Relaxed crystal structures

Cs2HgNiCl6 (I4/mmm), relaxed in r2SCAN+rVV10:
{"group": "I4/mmm", "cell": {"a": 7.269, "c": 10.426}, "sites": [["Cs", "4d", 0, 0.5, 0.25], ["Hg", "2a", 0, 0, 0], ["Ni", "2b", 0, 0, 0.5], ["Cl", "4e", 0, 0, 0.2268], ["Cl", "8h", 0.2857, 0.2857, 0]]}

Cs2HgO (R3m), relaxed in r2SCAN+rVV10:
{"group": "R3m", "cell": {"a": 4.01, "c": 28.292}, "sites": [["O", "3a", 0, 0, 0], ["Cs", "3a", 0, 0, 0.3895], ["Cs", "3a", 0, 0, 0.611], ["Hg", "3a", 0, 0, 0.168]]}

Cs2HgS (R3m), relaxed in r2SCAN+rVV10:
{"group": "R3m", "cell": {"a": 5.503, "c": 21.282}, "sites": [["S", "3a", 0, 0, 0], ["Cs", "3a", 0, 0, 0.3834], ["Cs", "3a", 0, 0, 0.5907], ["Hg", "3a", 0, 0, 0.1326]]}

Cs2HgS (P3m1), relaxed in r2SCAN+rVV10:
{"group": "P3m1", "cell": {"a": 5.419, "c": 7.48}, "sites": [["S", "1a", 0, 0, 0], ["Hg", "1a", 0, 0, 0.3833], ["Cs", "1b", "1/3", "2/3", 0.1564], ["Cs", "1c", "2/3", "1/3", 0.7694]]}

Cs4HgS2 (P3m1), relaxed in r2SCAN+rVV10:
{"group": "P3m1", "cell": {"a": 5.572, "c": 11.706}, "sites": [["S", "1b", "1/3", "2/3", 0], ["Cs", "1a", 0, 0, 0.0904], ["Cs", "1b", "1/3", "2/3", 0.2918], ["S", "1a", 0, 0, 0.4077], ["Cs", "1c", "2/3", "1/3", 0.5089], ["Hg", "1a", 0, 0, 0.6611], ["Cs", "1c", "2/3", "1/3", 0.8786]]}

Cs2PtHg (R3m), relaxed in r2SCAN:
{"group": "R3m", "cell": {"a": 5.629, "c": 20.581}, "sites": [["Pt", "3a", 0, 0, 0], ["Cs", "3a", 0, 0, 0.3725], ["Cs", "3a", 0, 0, 0.5859], ["Hg", "3a", 0, 0, 0.1319]]}

CsK3HgS2 (P3m1), relaxed in r2SCAN:
{"group": "P3m1", "cell": {"a": 5.174, "c": 12.195}, "sites": [["S", "1b", "1/3", "2/3", 0], ["K", "1a", 0, 0, 0.073], ["K", "1b", "1/3", "2/3", 0.253], ["S", "1a", 0, 0, 0.3571], ["K", "1c", "2/3", "1/3", 0.4387], ["Hg", "1a", 0, 0, 0.5976], ["Cs", "1c", "2/3", "1/3", 0.8539]]}

Cs4HgTe2 (P3m1), relaxed in r2SCAN+rVV10:
{"group": "P3m1", "cell": {"a": 6.111, "c": 11.826}, "sites": [["Te", "1b", "1/3", "2/3", 0], ["Cs", "1a", 0, 0, 0.1079], ["Cs", "1b", "1/3", "2/3", 0.3224], ["Te", "1a", 0, 0, 0.4428], ["Cs", "1c", "2/3", "1/3", 0.5593], ["Hg", "1a", 0, 0, 0.7363], ["Cs", "1c", "2/3", "1/3", 0.8962]]}

Cs2K2HgS2 (P3m1), relaxed in r2SCAN+rVV10:
{"group": "P3m1", "cell": {"a": 5.33, "c": 11.502}, "sites": [["S", "1b", "1/3", "2/3", 0], ["K", "1a", 0, 0, 0.0769], ["K", "1b", "1/3", "2/3", 0.266], ["S", "1a", 0, 0, 0.3623], ["Cs", "1c", "2/3", "1/3", 0.4738], ["Hg", "1a", 0, 0, 0.6323], ["Cs", "1c", "2/3", "1/3", 0.8645]]}

Cs2Na2HgSe2 (P3m1), relaxed in r2SCAN:
{"group": "P3m1", "cell": {"a": 5.165, "c": 12.273}, "sites": [["Se", "1b", "1/3", "2/3", 0], ["Na", "1a", 0, 0, 0.0737], ["Na", "1b", "1/3", "2/3", 0.2304], ["Se", "1a", 0, 0, 0.314], ["Cs", "1c", "2/3", "1/3", 0.4419], ["Hg", "1a", 0, 0, 0.6126], ["Cs", "1c", "2/3", "1/3", 0.8555]]}

Cs2Rb2HgO2 (P3m1), relaxed in r2SCAN:
{"group": "P3m1", "cell": {"a": 4.246, "c": 14.452}, "sites": [["O", "1b", "1/3", "2/3", 0], ["Rb", "1a", 0, 0, 0.083], ["Rb", "1b", "1/3", "2/3", 0.2642], ["O", "1a", 0, 0, 0.3464], ["Cs", "1c", "2/3", "1/3", 0.4537], ["Hg", "1a", 0, 0, 0.6741], ["Cs", "1c", "2/3", "1/3", 0.8932]]}

Cs2K4HgS3 (R3m), relaxed in r2SCAN+rVV10:
{"group": "R3m", "cell": {"a": 5.279, "c": 47.343}, "sites": [["S", "3a", 0, 0, 0.6667], ["K", "3a", 0, 0, 0.3537], ["K", "3a", 0, 0, 0.7323], ["S", "3a", 0, 0, 0.4221], ["K", "3a", 0, 0, 0.1088], ["K", "3a", 0, 0, 0.4877], ["S", "3a", 0, 0, 0.1773], ["Cs", "3a", 0, 0, 0.8726], ["Hg", "3a", 0, 0, 0.2463], ["Cs", "3a", 0, 0, 0.9678]]}
